Relaxed structures from a DFT study of the aqueous cleavage of the Si-O bond of Si(CH2SiH3)(OH)2-OSiH3 (a cluster model of a low-k film or a silane's monolayer) by HF2⁻; 3 further explicit waters

They can include metastable forms and fragments. Learned potentials proposed many of the starting structures.

The reactants' complex (1 C, 2 F, 17 H, 6 O and 3 Si atoms, charge -1, singlet), relaxed in B3LYP-D4 in a continuum of water:
29
pbc="F F F"
O -0.104 -1.367 1.703
Si 0.436 0.108 1.247
O 1.736 0.032 0.248
C 0.935 1.061 2.75
Si 1.827 2.679 2.444
O -0.794 0.861 0.453
Si -1.333 2.179 -0.361
F 1.368 -0.818 -2.202
F -0.637 -0.013 -3.014
O 1.054 -3.401 -1.655
O -2.694 -1.296 -1.796
O -1.206 -2.948 -0.134
H -0.532 -1.959 1.019
H 1.613 -0.294 -0.681
H 0.024 1.271 3.338
H 1.582 0.428 3.382
H 1.11 3.501 1.432
H 1.92 3.481 3.692
H 3.207 2.443 1.946
H -0.285 2.71 -1.266
H -2.528 1.793 -1.147
H -1.715 3.239 0.605
H 0.285 -0.375 -2.645
H 1.211 -2.462 -1.921
H 0.902 -3.877 -2.486
H -1.985 -0.786 -2.248
H -3.192 -0.634 -1.293
H -0.434 -3.183 -0.703
H -1.772 -2.377 -0.705

The products' complex (1 C, 2 F, 17 H, 6 O and 3 Si atoms, charge -1, singlet), relaxed in B3LYP-D4 in a continuum of water:
29
pbc="F F F"
O 0.115 2.233 -0.899
Si 1.341 1.526 -0.091
O 1.645 0.012 -0.613
C 1.173 1.513 1.742
Si 2.576 0.777 2.748
O -2.107 0.769 -0.891
Si -2.916 0.37 0.494
F -1.618 -1.001 -2.568
F 2.612 2.466 -0.471
O 0.568 -2.227 0.776
O 0.908 -0.747 -3.013
O -1.496 -3.032 -0.933
H -0.752 1.742 -0.917
H 1.408 -0.247 -1.558
H 0.251 0.956 1.99
H 1.017 2.552 2.082
H 2.78 -0.655 2.414
H 2.276 0.876 4.2
H 3.847 1.501 2.488
H -4.109 -0.458 0.183
H -3.336 1.64 1.133
H -2.048 -0.382 1.435
H -1.922 0.042 -1.588
H -0.173 -2.509 0.193
H 0.954 -1.449 0.324
H -0.084 -0.834 -2.901
H 1.034 -0.062 -3.686
H -2.358 -3.089 -0.494
H -1.584 -2.282 -1.582

An intermediate (1 C, 2 F, 17 H, 6 O and 3 Si atoms, charge -1, singlet), relaxed in B3LYP-D4 in a continuum of water:
29
pbc="F F F"
O 1.461 1.076 -0.896
Si 1.537 0.273 0.548
O 2.083 -1.307 0.559
C 0.605 0.935 2.02
Si 0.503 -0.254 3.458
O -0.212 -0.693 0.008
Si -0.383 -2.306 -0.38
F -2.167 0.739 -0.218
F 3.037 0.936 0.973
O -0.764 2.969 -0.755
O 0.203 0.109 -3.101
O -2.505 0.16 -2.731
H 0.937 0.684 -1.64
H 3.028 -1.406 0.743
H -0.426 1.207 1.745
H 1.106 1.849 2.379
H -0.258 -1.479 3.103
H -0.179 0.375 4.622
H 1.857 -0.673 3.909
H -0.151 -3.171 0.797
H 0.519 -2.692 -1.486
H -1.789 -2.471 -0.825
H -1.059 -0.079 -0.07
H 0.111 2.541 -0.817
H -1.356 2.209 -0.544
H 0.401 0.71 -3.834
H -0.786 0.114 -3.025
H -2.891 -0.727 -2.785
H -2.466 0.37 -1.758

An intermediate (1 C, 2 F, 17 H, 6 O and 3 Si atoms, charge -1, singlet), relaxed in B3LYP-D4 in a continuum of water:
29
pbc="F F F"
O 0.39 0.912 0.753
Si -0.105 -0.915 0.979
O -0.575 -0.443 2.522
C -1.325 -0.862 -0.436
Si -0.661 -1.502 -2.061
O 1.494 -1.246 0.64
Si 2.453 -2.58 0.711
F -0.426 -2.577 1.346
F -1.325 2.689 0.469
O -2.43 1.712 2.682
O -0.302 3.268 -1.846
O 1.848 1.662 -1.351
H 1.01 1.089 -0.01
H -0.917 -1.182 3.048
H -1.698 0.16 -0.606
H -2.191 -1.495 -0.181
H -1.705 -1.453 -3.12
H 0.496 -0.702 -2.541
H -0.21 -2.914 -1.939
H 1.979 -3.648 -0.202
H 2.529 -3.118 2.092
H 3.811 -2.16 0.287
H -0.346 1.623 0.67
H -2.108 2.166 1.866
H -1.832 0.938 2.739
H -0.109 4.217 -1.883
H -0.739 3.118 -0.961
H 1.127 2.279 -1.644
H 1.87 0.964 -2.023

An intermediate (1 C, 2 F, 17 H, 6 O and 3 Si atoms, charge -1, singlet), relaxed in B3LYP-D4 in a continuum of water:
29
pbc="F F F"
O -0.202 -0.411 -1.875
Si -0.774 0.481 -0.544
O -1.609 1.92 -0.814
C -0.603 -0.202 1.195
Si -1.19 0.986 2.508
O 0.752 1.367 -0.477
Si 1.136 2.889 -0.937
F -2.354 -0.394 -0.743
F 0.545 -3.649 0.096
O 2.919 -0.082 0.313
O -2.16 -3.141 -0.515
O 1.809 -2.058 -1.166
H 2.866 -0.215 1.272
H -2.559 1.795 -0.951
H 0.456 -0.418 1.411
H -1.168 -1.138 1.319
H -0.451 2.276 2.452
H -0.997 0.427 3.875
H -2.639 1.291 2.359
H 2.613 3.024 -0.831
H 0.752 3.177 -2.344
H 0.524 3.924 -0.063
H -0.875 -1.006 -2.238
H 2.135 0.483 0.089
H 1.105 -1.457 -1.531
H -1.221 -3.288 -0.286
H -2.253 -2.168 -0.571
H 2.324 -1.456 -0.566
H 1.119 -2.955 -0.435
